Relaxed structures: Fm-3m NbN(100) on Im-3m Ra(110)

6 cells of NbN(100) on 3 of Ra(110), with [001] along [1-1-1]; the film is strained by +2.2% and −3.7% in the plane and +0.6% along its normal. The learned potential PET-MAD placed the film on the substrate, for up to three pairs of terminations. DFT then relaxed up to 6 Å on each side of the interface, with the rest of the substrate held and the rest of the film rigid, and the same atoms of each slab alone.

The strained slab of Fm-3m NbN(100) alone (36 N and 36 Nb atoms), relaxed in r2SCAN+rVV10:
72
Lattice="4.5007 0 0 0 12.7298 0 0 0 25.6" pbc="T T F"
N 0 2.087 7.078
N 2.316 4.208 7.077
N 0 6.33 7.078
N 2.316 8.451 7.076
N 0 10.573 7.078
N 2.316 12.695 7.077
Nb 2.24 2.087 7.415
Nb 0.077 4.208 7.415
Nb 2.241 6.33 7.415
Nb 0.077 8.451 7.415
Nb 2.241 10.573 7.415
Nb 0.077 12.695 7.415
Nb 0.185 2.086 9.382
Nb 2.13 4.208 9.38
Nb 0.185 6.33 9.382
Nb 2.13 8.451 9.38
Nb 0.185 10.573 9.382
Nb 2.13 12.694 9.38
N 2.432 2.086 9.511
N 4.383 4.208 9.51
N 2.432 6.33 9.511
N 4.383 8.451 9.51
N 2.432 10.573 9.511
N 4.383 12.695 9.51
N 0.18 2.088 11.617
N 2.147 4.209 11.617
N 0.18 6.331 11.617
N 2.147 8.453 11.617
N 0.18 10.574 11.617
N 2.147 12.696 11.617
Nb 2.454 2.088 11.77
Nb 4.376 4.209 11.766
Nb 2.454 6.331 11.77
Nb 4.376 8.453 11.766
Nb 2.454 10.574 11.77
Nb 4.376 12.696 11.766
Nb 0.021 2.086 13.884
N 2.271 2.084 13.885
N 0.021 4.206 13.885
Nb 2.271 4.207 13.884
Nb 0.021 6.329 13.884
N 2.271 6.327 13.885
N 0.021 8.449 13.885
Nb 2.271 8.45 13.884
Nb 0.021 10.572 13.884
N 2.271 10.571 13.885
N 0.021 12.692 13.885
Nb 2.271 12.694 13.884
N 0.034 2.086 16.051
N 2.284 4.207 16.051
N 0.034 6.329 16.051
N 2.284 8.45 16.051
N 0.034 10.572 16.051
N 2.284 12.694 16.051
Nb 2.285 2.087 16.257
Nb 0.034 4.209 16.257
Nb 2.285 6.33 16.257
Nb 0.034 8.452 16.257
Nb 2.285 10.574 16.257
Nb 0.034 12.695 16.257
Nb 0.031 2.087 18.176
Nb 2.281 4.209 18.176
Nb 0.031 6.33 18.176
Nb 2.281 8.452 18.176
Nb 0.031 10.574 18.176
Nb 2.281 12.695 18.176
N 2.281 2.087 18.465
N 0.031 4.209 18.465
N 2.281 6.33 18.465
N 0.031 8.452 18.465
N 2.281 10.573 18.465
N 0.031 12.695 18.465
